Relaxed point defects in Hg6Ga2Se9 (P-4n2)

Each is one defect in a periodic cell, named by the atoms that it adds and removes. Nearby atoms may have rearranged, and its site needn't be the most stable one. Unless it was free, the lattice is the bulk crystal's, which may come from another functional.

One Se vacancy (Ga8Hg24Se35, charge +2), relaxed in r2SCAN:
67
Lattice="0 0 12.1404 12.56 0 0 0 12.56 0" pbc="T T T"
Se 12.297 4.439 0.139
Se 0.259 8.119 0.138
Se 8.364 4.076 0.159
Se 4.197 8.473 0.154
Ga 10.363 4.102 1.531
Hg 10.541 8.126 1.541
Ga 2.194 8.453 1.527
Hg 2.007 4.431 1.559
Hg 2.783 0.239 1.747
Hg 6.048 4.01 1.673
Hg 6.504 8.55 1.68
Hg 9.775 12.328 1.753
Se 10.339 2.083 2.921
Se 2.23 10.475 2.907
Se 10.707 5.953 3.037
Se 6.287 6.276 3.005
Se 1.856 6.61 3.046
Se 5.971 1.832 3.068
Se 6.586 10.729 3.068
Se 2.105 2.249 3.245
Se 10.444 10.304 3.243
Hg 8.51 6.045 4.406
Hg 4.062 6.516 4.399
Hg 8.139 1.884 4.611
Ga 4.151 2.18 4.61
Ga 8.403 10.379 4.615
Hg 4.42 10.678 4.616
Hg 12.332 2.243 4.745
Hg 0.236 10.308 4.712
Se 4.076 4.219 5.925
Se 8.483 8.34 5.933
Se 12.247 4.468 6.03
Se 0.309 8.099 6.035
Se 4.457 0.314 6.104
Se 8.104 12.248 6.108
Se 0.01 12.548 6.066
Se 8.339 4.072 6.207
Se 4.217 8.487 6.206
Hg 2.248 0.226 7.425
Hg 10.325 12.324 7.403
Ga 10.375 4.158 7.522
Hg 1.888 4.432 7.522
Hg 10.675 8.141 7.53
Ga 2.178 8.409 7.525
Hg 6.044 4.055 7.738
Hg 6.51 8.507 7.74
Se 10.313 2.112 8.888
Se 2.25 10.448 8.896
Se 5.955 1.853 9.099
Se 10.723 5.97 9.071
Se 6.288 6.278 9.13
Se 1.837 6.594 9.074
Se 6.602 10.714 9.095
Se 2.083 2.235 9.217
Se 10.473 10.337 9.222
Hg 12.324 2.79 10.389
Hg 0.225 9.78 10.39
Hg 8.552 6.05 10.476
Hg 4.017 6.505 10.461
Hg 8.134 2.014 10.588
Ga 4.102 2.205 10.604
Ga 8.45 10.371 10.608
Hg 4.433 10.544 10.597
Se 4.436 0.267 11.992
Se 4.075 4.2 11.984
Se 8.47 8.369 11.98
Se 8.12 12.302 12.001

One Se vacancy (Ga8Hg24Se35, charge -2), relaxed in r2SCAN:
67
Lattice="0 0 12.1404 12.56 0 0 0 12.56 0" pbc="T T T"
Se 3.866 0.321 0.114
Se 8.367 4.041 0.149
Se 4.197 8.513 0.148
Se 8.728 12.254 0.099
Hg 1.365 0.114 1.278
Hg 11.232 12.422 1.314
Ga 10.433 4.002 1.467
Hg 1.742 4.357 1.461
Hg 10.786 8.215 1.472
Ga 2.134 8.538 1.475
Hg 6.041 4.045 1.632
Hg 6.518 8.524 1.633
Se 10.288 2.08 2.943
Se 10.738 5.95 2.877
Se 1.822 6.598 2.894
Se 2.259 10.472 2.932
Se 5.939 1.858 3.029
Se 6.274 6.282 3.041
Se 6.606 10.706 3.033
Se 2.093 2.224 3.17
Se 10.447 10.329 3.184
Hg 8.584 6.024 4.374
Hg 3.972 6.521 4.401
Hg 8.13 1.838 4.532
Ga 4.081 2.173 4.54
Hg 4.414 10.716 4.541
Hg 12.375 2.27 4.64
Ga 8.455 10.382 4.553
Hg 0.168 10.329 4.655
Se 4.079 4.203 5.931
Se 8.476 8.342 5.924
Se 0.002 0.018 6.083
Se 4.43 0.339 6.061
Se 12.23 4.448 6.075
Se 0.334 8.138 6.074
Se 8.108 12.222 6.068
Se 8.361 4.059 6.208
Se 4.205 8.506 6.213
Hg 2.257 0.239 7.505
Hg 10.291 12.401 7.488
Ga 10.39 4.104 7.592
Hg 1.865 4.456 7.582
Hg 10.693 8.117 7.576
Ga 2.167 8.486 7.592
Hg 6.068 3.965 7.759
Hg 6.514 8.592 7.769
Se 10.309 2.114 8.958
Se 2.256 10.482 8.953
Se 10.708 5.95 9.11
Se 6.289 6.275 9.104
Se 1.86 6.633 9.108
Se 2.102 2.308 9.214
Se 10.458 10.285 9.176
Se 5.967 1.815 9.263
Se 6.59 10.745 9.267
Hg 8.531 6.061 10.522
Hg 4.045 6.5 10.506
Hg 12.433 1.278 10.738
Hg 8.203 1.79 10.71
Ga 4.03 2.149 10.679
Ga 8.546 10.437 10.663
Hg 4.349 10.773 10.719
Hg 0.135 11.134 10.775
Se 12.25 3.796 12.044
Se 4.025 4.201 12.009
Se 8.532 8.379 11.999
Se 0.312 8.674 12.038

One Se vacancy (Ga8Hg24Se35, charge -1, atomic moments summing to 0.7 μB), relaxed in r2SCAN:
67
Lattice="0 0 12.1404 12.56 0 0 0 12.56 0" pbc="T T T"
Se 3.93 0.309 0.101
Se 8.361 4.041 0.145
Se 4.201 8.515 0.143
Se 8.643 12.263 0.087
Hg 1.429 0.091 1.185
Hg 11.138 12.44 1.206
Ga 10.42 4.009 1.47
Hg 1.794 4.385 1.479
Hg 10.756 8.175 1.473
Ga 2.136 8.539 1.464
Hg 6.044 4.066 1.647
Hg 6.514 8.505 1.638
Se 10.325 2.04 2.899
Se 10.736 5.934 2.903
Se 1.824 6.622 2.913
Se 2.227 10.512 2.887
Se 5.947 1.854 3.013
Se 6.61 10.701 3.029
Se 2.057 2.177 3.106
Se 6.282 6.284 3.081
Se 10.487 10.361 3.124
Hg 8.592 6.028 4.419
Hg 3.971 6.526 4.426
Hg 8.128 1.837 4.53
Ga 4.062 2.151 4.496
Ga 8.488 10.4 4.521
Hg 4.417 10.72 4.53
Hg 12.378 2.263 4.647
Hg 0.172 10.32 4.654
Se 4.04 4.176 5.905
Se 8.522 8.372 5.922
Se 4.413 0.342 6.044
Se 0.004 0.009 6.073
Se 12.228 4.426 6.089
Se 0.338 8.147 6.088
Se 8.132 12.22 6.055
Se 8.386 4.019 6.225
Se 4.174 8.541 6.225
Hg 2.254 0.215 7.498
Hg 10.303 12.387 7.481
Ga 10.412 4.066 7.631
Hg 1.86 4.446 7.593
Hg 10.711 8.122 7.596
Ga 2.148 8.5 7.634
Hg 6.049 3.967 7.726
Hg 6.511 8.594 7.73
Se 10.366 2.062 9.02
Se 2.192 10.51 9.018
Se 10.707 5.946 9.118
Se 6.285 6.276 9.062
Se 1.86 6.619 9.121
Se 5.945 1.815 9.229
Se 2.059 2.257 9.249
Se 10.509 10.327 9.233
Se 6.611 10.745 9.233
Hg 8.509 6.052 10.504
Hg 4.062 6.506 10.499
Hg 8.173 1.812 10.679
Ga 4.029 2.146 10.673
Ga 8.539 10.429 10.664
Hg 4.377 10.756 10.686
Hg 12.456 1.415 10.918
Hg 0.102 11.116 10.91
Se 4.039 4.202 12.002
Se 8.521 8.368 11.993
Se 0.298 8.629 12.041
Se 12.26 3.908 12.053

One Hg vacancy (Ga8Hg23Se36, charge -2), loosely relaxed in r2SCAN:
67
Lattice="0 0 12.1404 12.56 0 0 0 12.56 0" pbc="T T T"
Se 12.264 4.416 0.014
Se 0.284 8.159 0.046
Se 8.173 12.276 0.002
Se 12.556 0 0.051
Se 8.383 4.055 0.118
Se 4.183 8.5 0.153
Hg 2.282 0.024 1.504
Ga 10.399 4.119 1.521
Ga 2.154 8.505 1.54
Hg 10.313 12.257 1.516
Hg 6.037 4.031 1.59
Hg 1.868 4.338 1.594
Hg 6.524 8.51 1.634
Hg 10.757 8.347 1.704
Se 10.421 2.119 2.911
Se 10.673 5.993 3.001
Se 6.264 6.262 3.03
Se 1.873 6.59 3.009
Se 2 10.406 3.012
Se 6.546 10.694 3.046
Se 5.986 1.879 3.057
Se 2.083 2.179 3.208
Se 10.556 10.401 3.365
Hg 4.235 10.72 4.415
Hg 8.247 1.839 4.481
Hg 8.516 6.109 4.455
Hg 4.024 6.564 4.467
Ga 8.43 10.418 4.523
Ga 4.113 2.153 4.551
Hg 12.374 2.072 5.018
Se 0.016 12.21 5.792
Se 4.068 4.193 5.92
Se 8.539 8.398 5.934
Se 4.381 0.287 6.047
Se 12.241 4.446 6.049
Se 0.327 8.721 6.008
Se 8.144 12.266 6.064
Se 8.381 4.045 6.201
Se 4.189 8.556 6.226
Hg 2.07 0.117 7.323
Hg 10.46 12.237 7.336
Hg 10.935 8.021 7.469
Ga 2.097 8.497 7.53
Ga 10.394 4.116 7.581
Hg 1.879 4.383 7.579
Hg 6.078 4.056 7.714
Hg 6.522 8.541 7.668
Se 10.377 2.055 8.9
Se 1.825 6.612 9.028
Se 2.259 10.471 9.016
Se 5.983 1.859 9.108
Se 10.681 5.971 9.087
Se 6.269 6.306 9.113
Se 6.595 10.7 9.135
Se 2.082 2.165 9.186
Se 10.443 10.294 9.23
Hg 8.514 6.133 10.537
Hg 3.982 6.532 10.479
Hg 8.213 1.859 10.585
Ga 4.096 2.148 10.585
Ga 8.463 10.422 10.629
Hg 4.404 10.7 10.641
Hg 0.168 10.342 10.734
Hg 12.351 2.212 10.762
Se 4.015 4.181 11.953
Se 8.566 8.414 12.035
Se 4.406 0.335 12.135

One Hg vacancy (Ga8Hg23Se36, charge -1, atomic moments summing to 0.7 μB), relaxed in r2SCAN:
67
Lattice="0 0 12.1404 12.56 0 0 0 12.56 0" pbc="T T T"
Se 4.413 0.329 0
Se 12.26 4.438 0.004
Se 0.288 8.143 0.046
Se 8.152 12.253 -0.001
Se 12.542 12.553 0.048
Se 8.391 4.079 0.115
Se 4.173 8.475 0.158
Ga 10.403 4.139 1.521
Hg 10.293 12.192 1.483
Hg 2.278 12.544 1.462
Hg 6.05 4.04 1.6
Hg 1.842 4.373 1.599
Ga 2.146 8.508 1.551
Hg 6.53 8.512 1.629
Hg 10.753 8.344 1.694
Se 10.348 2.091 2.866
Se 5.977 1.872 3.042
Se 10.687 5.996 3.016
Se 6.275 6.269 3.031
Se 1.847 6.609 3.049
Se 1.997 10.413 3.017
Se 6.563 10.697 3.04
Se 2.102 2.163 3.167
Se 10.577 10.397 3.373
Hg 4.033 6.53 4.445
Hg 4.25 10.715 4.388
Hg 8.191 1.849 4.525
Hg 8.523 6.099 4.451
Ga 8.445 10.422 4.521
Ga 4.115 2.145 4.553
Hg 12.353 1.929 4.714
Se 4.082 4.183 5.916
Se 8.537 8.398 5.929
Se 4.399 0.277 6.035
Se 12.261 4.23 6.036
Se 0.312 8.93 6.036
Se 0.068 12.157 5.964
Se 8.148 12.26 6.075
Se 8.372 4.045 6.202
Se 4.195 8.554 6.195
Hg 2.173 0.184 7.427
Hg 10.427 12.336 7.385
Hg 1.89 4.375 7.539
Hg 10.86 8.144 7.509
Ga 2.161 8.551 7.549
Ga 10.398 4.083 7.557
Hg 6.084 4.049 7.733
Hg 6.516 8.531 7.668
Se 10.354 2.071 8.951
Se 10.706 5.986 9.014
Se 1.803 6.627 8.967
Se 2.273 10.488 9.043
Se 5.972 1.854 9.122
Se 6.258 6.305 9.116
Se 6.594 10.7 9.117
Se 2.08 2.204 9.226
Se 10.449 10.334 9.246
Hg 8.537 6.134 10.489
Hg 3.951 6.519 10.464
Hg 8.177 1.865 10.625
Ga 4.101 2.161 10.614
Ga 8.444 10.399 10.626
Hg 4.454 10.672 10.677
Hg 12.345 2.215 10.795
Hg 0.179 10.327 10.753
Se 4.003 4.197 11.978
Se 8.57 8.396 12.026

One Ga vacancy (Ga7Hg24Se36, charge -3), loosely relaxed in r2SCAN:
67
Lattice="0 0 12.1404 12.56 0 0 0 12.56 0" pbc="T T T"
Se 12.242 4.29 0.007
Se 0.128 12.489 0.056
Se 8.346 4.113 0.179
Se 3.911 8.599 0.231
Hg 10.381 12.18 1.325
Hg 6.254 8.544 1.394
Ga 10.393 4.103 1.523
Hg 1.822 4.583 1.624
Hg 11.011 8.174 1.561
Hg 2.402 0.08 1.656
Hg 5.943 4.154 1.671
Se 1.873 6.841 2.744
Se 10.354 2.032 2.839
Se 2.284 10.297 2.802
Se 5.957 1.908 3.039
Se 6.577 10.626 3.04
Se 10.707 5.915 3.065
Se 6.164 6.374 3.066
Se 2.115 2.275 3.179
Se 10.528 10.273 3.208
Hg 8.44 6.099 4.3
Hg 3.715 6.485 4.405
Hg 8.182 1.89 4.492
Ga 8.436 10.328 4.496
Hg 4.288 10.754 4.458
Ga 4.115 2.183 4.575
Hg 12.356 2.226 4.648
Hg 0.487 10.424 4.646
Se 4.068 4.21 5.94
Se 8.541 8.358 5.941
Se 8.16 12.233 5.964
Se 12.517 0.013 6.111
Se 4.425 0.322 6.068
Se 12.26 4.411 6.078
Se 0.305 8.215 6.101
Se 8.369 4.058 6.173
Se 4.167 8.52 6.194
Hg 2.236 0.134 7.491
Hg 10.237 12.256 7.511
Ga 10.378 4.118 7.559
Hg 1.87 4.419 7.62
Ga 2.17 8.479 7.605
Hg 6.084 4.067 7.723
Hg 10.734 8.25 7.678
Hg 6.455 8.532 7.662
Se 10.317 2.087 8.941
Se 2.228 10.458 9.017
Se 6.567 10.754 9.05
Se 5.991 1.889 9.142
Se 10.689 5.955 9.061
Se 6.313 6.304 9.12
Se 1.968 6.596 9.093
Se 2.106 2.216 9.234
Se 10.487 10.383 9.334
Ga 4.118 2.177 10.65
Hg 8.575 6.216 10.575
Hg 4.144 6.712 10.629
Ga 8.389 10.398 10.575
Hg 8.175 1.95 10.679
Hg 12.348 2.104 10.729
Hg 4.528 10.499 10.722
Hg 0.392 10.123 11.085
Se 12.54 7.753 11.737
Se 4.005 4.213 11.962
Se 8.477 8.463 12.045
Se 4.393 0.302 12.091
Se 8.16 12.267 12.113

One Ga vacancy (Ga7Hg24Se36, charge -2, atomic moments summing to 0.6 μB), relaxed in r2SCAN:
67
Lattice="0 0 12.1404 12.56 0 0 0 12.56 0" pbc="T T T"
Se 12.214 4.332 0
Se 0.118 12.472 0.027
Se 8.317 4.06 0.164
Se 0.392 7.863 0.158
Se 4.014 8.612 0.213
Hg 10.401 12.234 1.345
Hg 6.328 8.637 1.427
Ga 10.362 4.096 1.51
Hg 10.768 8.173 1.521
Hg 2.377 0.059 1.615
Hg 1.844 4.481 1.574
Hg 5.935 4.112 1.663
Se 2.296 10.288 2.789
Se 10.342 2.048 2.859
Se 1.592 6.669 2.915
Se 10.602 5.937 3.027
Se 6.213 6.382 2.996
Se 5.962 1.905 3.062
Se 6.593 10.688 3.06
Se 2.107 2.237 3.179
Se 10.519 10.307 3.214
Hg 3.821 6.627 4.157
Hg 8.41 6.059 4.423
Hg 4.262 10.813 4.435
Hg 8.177 1.875 4.534
Ga 8.453 10.372 4.516
Ga 4.107 2.2 4.584
Hg 0.486 10.436 4.617
Hg 12.343 2.241 4.662
Se 4.043 4.283 5.852
Se 8.514 8.373 5.935
Se 8.185 12.237 6.034
Se 0.002 0.014 6.103
Se 4.438 0.338 6.076
Se 12.252 4.424 6.082
Se 0.315 8.214 6.066
Se 4.147 8.522 6.143
Se 8.362 4.042 6.227
Hg 2.264 0.139 7.522
Hg 10.322 12.271 7.514
Ga 10.399 4.121 7.588
Hg 1.911 4.42 7.582
Hg 10.715 8.188 7.584
Ga 2.171 8.45 7.583
Hg 6.403 8.538 7.638
Hg 5.992 4.065 7.683
Se 10.32 2.087 8.956
Se 2.244 10.429 9.013
Se 5.949 1.902 9.128
Se 10.696 5.978 9.09
Se 6.287 6.296 9.087
Se 1.933 6.59 9.093
Se 6.639 10.722 9.071
Se 2.08 2.231 9.234
Se 10.564 10.317 9.325
Hg 8.518 6.085 10.522
Hg 8.133 1.898 10.644
Ga 4.083 2.186 10.645
Hg 4.125 6.743 10.583
Ga 8.476 10.384 10.594
Hg 4.548 10.57 10.701
Hg 12.33 2.116 10.771
Hg 0.36 10.071 10.991
Se 3.991 4.239 11.965
Se 8.524 8.391 12.009
Se 4.404 0.325 12.098
Se 8.18 12.241 12.114

One interstitial Se atom (Ga8Hg24Se37, charge -2), loosely relaxed in r2SCAN:
69
Lattice="0 0 12.1404 12.56 0 0 0 12.56 0" pbc="T T T"
Se 12.544 0.049 0.005
Se 12.411 4.501 0.099
Se 0.244 8.158 0.074
Se 4.242 8.535 0.157
Se 9.28 6.299 1.08
Hg 10.206 12.456 1.176
Ga 2.193 8.437 1.428
Hg 2.252 0.223 1.451
Hg 6.294 4.064 1.538
Hg 2.105 4.365 1.462
Hg 6.88 8.687 1.495
Ga 10.765 4.625 1.892
Hg 10.911 8.132 2.01
Se 10.298 2.315 2.776
Se 2.199 10.431 2.865
Se 5.968 1.898 3.046
Se 6.595 6.314 2.992
Se 2.06 6.582 2.966
Se 6.562 10.677 3.098
Se 2.085 2.231 3.183
Se 10.45 10.506 3.164
Se 11.444 6.048 3.772
Hg 4.353 6.486 4.205
Hg 8.92 6.061 4.43
Hg 8.174 1.991 4.53
Ga 4.115 2.144 4.542
Hg 12.188 2.143 4.567
Hg 4.34 10.541 4.582
Ga 8.447 10.452 4.581
Hg 0.2 10.252 4.681
Se 3.989 4.196 5.844
Se 8.427 8.42 5.916
Se 4.358 0.24 5.993
Se 8.207 12.345 6.034
Se 0.08 12.536 6.028
Se 8.371 4.077 6.245
Se 0.25 8.118 6.158
Se 4.137 8.396 6.215
Se 12.361 4.136 6.253
Hg 10.424 12.41 7.431
Hg 2.266 0.258 7.547
Ga 10.397 4.046 7.6
Hg 10.534 8.239 7.6
Ga 2.132 8.428 7.611
Hg 5.915 4.175 7.697
Hg 1.993 4.335 7.716
Hg 6.415 8.513 7.796
Se 5.64 1.796 8.823
Se 6.381 10.915 8.808
Se 10.173 2.063 9.005
Se 10.701 5.969 9.02
Se 2.118 10.448 8.979
Se 6.432 6.234 9.138
Se 1.915 6.575 9.141
Se 10.352 10.42 9.225
Se 1.927 2.18 9.365
Hg 7.63 1.691 10.412
Ga 8.175 10.525 10.41
Hg 4.164 6.584 10.472
Ga 4.02 2.135 10.59
Hg 8.743 5.499 10.614
Hg 4.382 10.609 10.55
Hg 0.066 10.311 10.792
Hg 12.016 2.352 10.869
Se 7.934 8.413 11.333
Se 4.182 4.18 11.917
Se 4.363 0.277 12.075
Se 8.343 3.42 12.135
Se 7.95 12.184 12.106

One interstitial Se atom (Ga8Hg24Se37, charge -1, atomic moments summing to 0.7 μB), loosely relaxed in r2SCAN:
69
Lattice="0 0 12.1404 12.56 0 0 0 12.56 0" pbc="T T T"
Se 12.381 4.483 0.079
Se 0.273 8.148 0.068
Se 4.243 8.518 0.15
Hg 10.237 12.427 1.166
Se 9.359 6.358 1.272
Hg 2.268 0.227 1.433
Hg 2.082 4.379 1.449
Ga 2.212 8.438 1.445
Hg 6.25 4.022 1.504
Hg 6.762 8.561 1.613
Ga 10.719 4.464 1.828
Hg 11.018 8.23 2.028
Se 10.288 2.232 2.802
Se 2.231 10.442 2.859
Se 5.974 1.879 3.028
Se 6.444 6.258 3.028
Se 1.991 6.578 2.965
Se 6.589 10.69 3.07
Se 2.079 2.233 3.164
Se 10.479 10.535 3.198
Se 11.276 5.943 3.779
Hg 4.215 6.475 4.298
Ga 4.109 2.135 4.516
Hg 8.726 6.048 4.46
Hg 8.144 1.95 4.555
Hg 12.222 2.12 4.579
Ga 8.446 10.44 4.58
Hg 4.382 10.585 4.563
Hg 0.263 10.299 4.688
Se 3.989 4.169 5.851
Se 8.449 8.41 5.917
Se 4.396 0.261 5.999
Se 12.319 4.239 6.148
Se 0.27 8.123 6.101
Se 8.193 12.316 6.054
Se 0.072 12.547 6.065
Se 4.137 8.434 6.202
Se 8.353 4.049 6.26
Hg 2.295 0.251 7.527
Hg 10.396 12.398 7.461
Ga 10.391 4.092 7.593
Hg 10.59 8.207 7.571
Ga 2.125 8.432 7.592
Hg 5.918 4.091 7.696
Hg 1.952 4.383 7.664
Hg 6.419 8.519 7.763
Se 6.428 10.881 8.843
Se 5.736 1.766 8.883
Se 10.234 2.094 8.979
Se 10.72 5.983 9.044
Se 2.146 10.449 8.964
Se 6.349 6.231 9.068
Se 1.874 6.59 9.128
Se 10.387 10.376 9.226
Se 1.965 2.209 9.307
Ga 8.237 10.471 10.417
Hg 7.752 1.768 10.488
Hg 4.122 6.581 10.456
Ga 4.042 2.132 10.57
Hg 8.633 5.769 10.57
Hg 4.401 10.611 10.556
Hg 12.119 2.318 10.819
Hg 0.123 10.305 10.778
Se 7.908 8.377 11.437
Se 4.161 4.179 11.902
Se 0.007 0.033 12.132
Se 4.377 0.28 12.063
Se 8.389 3.651 12.109
Se 7.992 12.183 12.077

One interstitial Ga atom (Ga9Hg24Se36, charge +3), relaxed in r2SCAN:
69
Lattice="0 0 12.1404 12.56 0 0 0 12.56 0" pbc="T T T"
Se 4.328 0.095 0.012
Se 8.237 12.466 0.014
Se 8.435 4.199 0.167
Se 4.12 8.352 0.165
Ga 6.28 0.001 1.516
Hg 2.057 0.187 1.515
Hg 6.086 4.219 1.518
Ga 10.479 4.211 1.513
Hg 1.844 4.431 1.518
Hg 10.695 8.151 1.516
Hg 6.467 8.335 1.505
Ga 2.075 8.358 1.515
Hg 10.502 12.383 1.532
Se 10.493 2.167 2.865
Se 2.078 10.401 2.862
Se 6.182 1.951 3.019
Se 6.375 10.602 3.015
Se 10.759 6.022 3.062
Se 6.292 6.279 3.125
Se 1.799 6.55 3.076
Se 2.139 2.222 3.158
Se 10.421 10.345 3.169
Hg 3.99 6.452 4.438
Ga 4.135 2.03 4.5
Hg 8.591 6.113 4.459
Ga 8.415 10.533 4.5
Hg 8.557 1.965 4.662
Hg 4.021 10.596 4.662
Hg 12.442 2.249 4.786
Hg 0.14 10.319 4.78
Se 4.124 4.073 5.848
Se 8.437 8.492 5.852
Se 4.47 0.222 6.028
Se 8.086 12.344 6.027
Se -0.001 0 6.137
Se 12.34 4.466 6.086
Se 0.221 8.097 6.081
Se 8.422 4.125 6.247
Se 4.144 8.433 6.242
Hg 2.292 0.227 7.483
Hg 10.264 12.331 7.48
Ga 10.473 4.195 7.59
Hg 1.973 4.305 7.592
Hg 10.596 8.247 7.591
Ga 2.087 8.366 7.583
Hg 6.051 3.987 7.69
Hg 6.512 8.576 7.692
Se 10.411 2.137 8.927
Se 2.154 10.418 8.923
Se 6.28 6.281 9.03
Se 6.06 1.804 9.138
Se 10.736 6.057 9.094
Se 1.821 6.503 9.088
Se 6.496 10.761 9.137
Se 2.205 2.154 9.321
Se 10.35 10.406 9.317
Hg 8.516 6.14 10.397
Hg 4.036 6.403 10.394
Hg 8.246 2.258 10.505
Hg 4.317 10.283 10.505
Ga 4.251 2.139 10.667
Hg 12.387 2.293 10.74
Hg 0.17 10.25 10.718
Ga 8.305 10.427 10.666
Se 4.056 4.136 12.007
Se 8.496 8.423 11.997
Se 12.557 12.549 12.043
Se 12.29 4.489 12.092
Se 0.261 8.075 12.106

Se in place of one Hg atom (Ga8Hg23Se37, charge +2), relaxed in r2SCAN:
68
Lattice="0 0 12.1404 12.56 0 0 0 12.56 0" pbc="T T T"
Se 4.458 0.334 0.007
Se 8.137 12.229 0.033
Se 0.059 12.536 0.018
Se 8.387 4.041 0.148
Se 4.171 8.478 0.139
Hg 10.358 12.384 1.344
Hg 2.305 0.155 1.439
Hg 10.673 7.975 1.4
Ga 10.413 4.1 1.515
Hg 1.876 4.426 1.477
Ga 2.157 8.389 1.527
Hg 6.025 4.033 1.577
Hg 6.464 8.493 1.661
Se 10.31 2.072 2.894
Se 2.341 10.409 2.906
Se 5.97 1.858 3.008
Se 6.281 6.247 3.015
Se 6.644 10.727 2.982
Se 2.115 2.226 3.146
Se 10.738 5.934 3.051
Se 1.819 6.565 3.055
Se 10.414 10.282 3.157
Hg 8.52 5.964 4.378
Hg 4.029 6.444 4.383
Ga 4.129 2.179 4.527
Hg 12.38 2.254 4.545
Hg 8.102 1.924 4.556
Ga 8.416 10.409 4.57
Hg 4.529 10.671 4.569
Se 0.071 10.545 4.751
Se 4.111 4.183 5.919
Se 8.392 8.34 5.862
Se 4.464 0.316 6.014
Se 8.101 12.271 6.045
Se 12.281 4.347 6.081
Se 0.195 8.566 6.104
Se 8.376 4.048 6.235
Se 4.218 8.496 6.162
Se 12.546 12.489 6.16
Hg 1.949 4.402 7.53
Hg 2.463 0.191 7.606
Ga 10.411 4.094 7.571
Ga 2.257 8.568 7.556
Hg 10.12 12.344 7.624
Hg 10.308 8.139 7.663
Hg 6.081 4.029 7.762
Hg 6.464 8.497 7.777
Se 1.79 6.664 8.941
Se 10.348 2.095 8.986
Se 2.282 10.49 9.019
Se 5.982 1.825 9.118
Se 10.74 5.979 9.061
Se 6.615 10.71 9.118
Se 2.091 2.248 9.235
Se 6.276 6.266 9.151
Se 10.484 10.316 9.29
Hg 3.947 6.526 10.425
Hg 8.56 6.028 10.507
Ga 4.122 2.161 10.616
Ga 8.446 10.394 10.649
Hg 8.134 1.858 10.664
Hg 4.498 10.687 10.705
Hg 12.367 2.216 10.773
Hg 0.251 10.294 10.797
Se 4.026 4.215 11.94
Se 8.493 8.358 12.005
Se 12.242 4.419 12.123
Se 0.338 8.082 12.121

Se in place of one Hg atom (Ga8Hg23Se37, charge +1, atomic moments summing to 0.7 μB), relaxed in r2SCAN:
68
Lattice="0 0 12.1404 12.56 0 0 0 12.56 0" pbc="T T T"
Se 4.479 0.344 0.018
Se 8.121 12.243 0.023
Se 12.556 12.544 0.001
Se 4.209 8.427 0.082
Se 8.387 4.044 0.167
Hg 2.286 0.061 1.36
Ga 2.173 8.357 1.426
Hg 10.317 12.222 1.398
Ga 10.436 4.093 1.508
Hg 1.867 4.35 1.526
Hg 10.72 8.097 1.484
Hg 6.03 4.058 1.63
Hg 6.491 8.475 1.623
Se 2.187 10.351 2.788
Se 10.367 2.043 2.861
Se 5.978 1.857 3.009
Se 10.75 5.935 3.025
Se 1.833 6.559 3.002
Se 6.588 10.702 2.958
Se 2.099 2.143 3.139
Se 6.282 6.267 3.051
Se 10.485 10.261 3.173
Hg 8.555 5.982 4.379
Hg 4.004 6.471 4.401
Hg 4.331 10.658 4.358
Hg 8.177 1.921 4.486
Ga 4.119 2.147 4.514
Ga 8.434 10.394 4.464
Hg 12.387 2.194 4.604
Se 0.316 10.723 5.124
Se 8.4 8.356 5.832
Se 4.446 0.243 5.95
Se 4.084 4.162 5.895
Se 8.077 12.254 5.956
Se 12.268 4.359 6.068
Se 4.18 8.535 6.147
Se 8.383 4.034 6.207
Se 0.201 8.667 6.267
Se 12.51 0.098 6.468
Hg 1.925 4.422 7.521
Hg 2.517 0.242 7.623
Ga 10.4 4.115 7.565
Ga 2.273 8.561 7.626
Hg 9.986 12.356 7.638
Hg 6.072 4.014 7.712
Hg 10.265 8.172 7.689
Hg 6.43 8.542 7.7
Se 10.308 2.127 8.991
Se 1.834 6.638 8.992
Se 5.977 1.829 9.103
Se 10.733 5.995 9.054
Se 6.326 6.268 9.069
Se 2.321 10.512 9.055
Se 6.613 10.712 9.11
Se 2.113 2.278 9.264
Se 10.46 10.345 9.305
Hg 4.042 6.46 10.397
Hg 8.555 6.023 10.519
Ga 4.142 2.17 10.627
Hg 8.119 1.87 10.673
Hg 12.352 2.211 10.749
Ga 8.427 10.39 10.658
Hg 4.513 10.685 10.727
Hg 0.268 10.302 10.805
Se 4.044 4.201 11.971
Se 8.518 8.349 11.995
Se 12.265 4.412 12.117
Se 0.31 8.046 12.061

Se in place of one Ga atom (Ga7Hg24Se37, charge +1), loosely relaxed in r2SCAN:
68
Lattice="0 0 12.1404 12.56 0 0 0 12.56 0" pbc="T T T"
Se 0.183 8.034 0.007
Se 0.032 12.518 0.016
Se 8.369 4.053 0.164
Hg 2.28 0.21 1.416
Hg 1.867 4.183 1.398
Hg 10.315 12.344 1.362
Ga 10.396 4.118 1.517
Se 2.074 8.402 1.515
Hg 10.467 8.154 1.608
Hg 6.493 8.564 1.613
Hg 6.063 4.035 1.675
Se 10.336 2.087 2.871
Se 10.69 5.963 3.04
Se 6.254 6.312 3.011
Se 1.785 6.512 2.993
Se 6.596 10.726 3.044
Se 5.97 1.845 3.051
Se 2.268 10.614 3.087
Se 2.083 2.217 3.214
Se 10.486 10.358 3.182
Hg 8.482 6.042 4.446
Hg 4.045 6.541 4.447
Hg 8.166 1.863 4.55
Ga 8.453 10.401 4.544
Ga 4.129 2.182 4.56
Hg 12.289 2.259 4.688
Hg 4.514 10.732 4.674
Hg 0.2 10.363 4.763
Se 4.018 4.218 5.907
Se 8.513 8.369 5.9
Se 12.527 0.047 6.118
Se 4.443 0.375 6.123
Se 12.248 4.447 6.074
Se 0.305 8.123 6.062
Se 8.144 12.246 6.057
Se 8.382 4.036 6.21
Se 4.186 8.507 6.231
Hg 2.226 0.236 7.467
Hg 10.29 12.336 7.515
Ga 10.403 4.124 7.588
Hg 1.844 4.393 7.613
Hg 10.67 8.13 7.564
Ga 2.142 8.435 7.583
Hg 6.046 4.016 7.661
Hg 6.538 8.513 7.718
Se 2.24 10.46 8.948
Se 10.325 2.105 8.971
Se 6.656 10.743 9.039
Se 5.968 1.866 9.116
Se 10.719 5.972 9.1
Se 6.32 6.253 9.054
Se 1.84 6.593 9.104
Se 2.089 2.235 9.265
Se 10.5 10.306 9.258
Hg 4.071 6.486 10.413
Hg 8.529 6.005 10.487
Hg 4.481 10.768 10.531
Hg 8.144 1.889 10.627
Ga 4.117 2.172 10.625
Ga 8.465 10.419 10.604
Hg 12.334 2.197 10.743
Hg 0.265 10.3 10.73
Se 8.485 8.368 11.945
Se 4.082 4.209 11.984
Se 4.439 0.321 12.125
Se 12.238 4.419 12.123
Se 4.328 8.539 12.1
Se 8.127 12.251 12.123
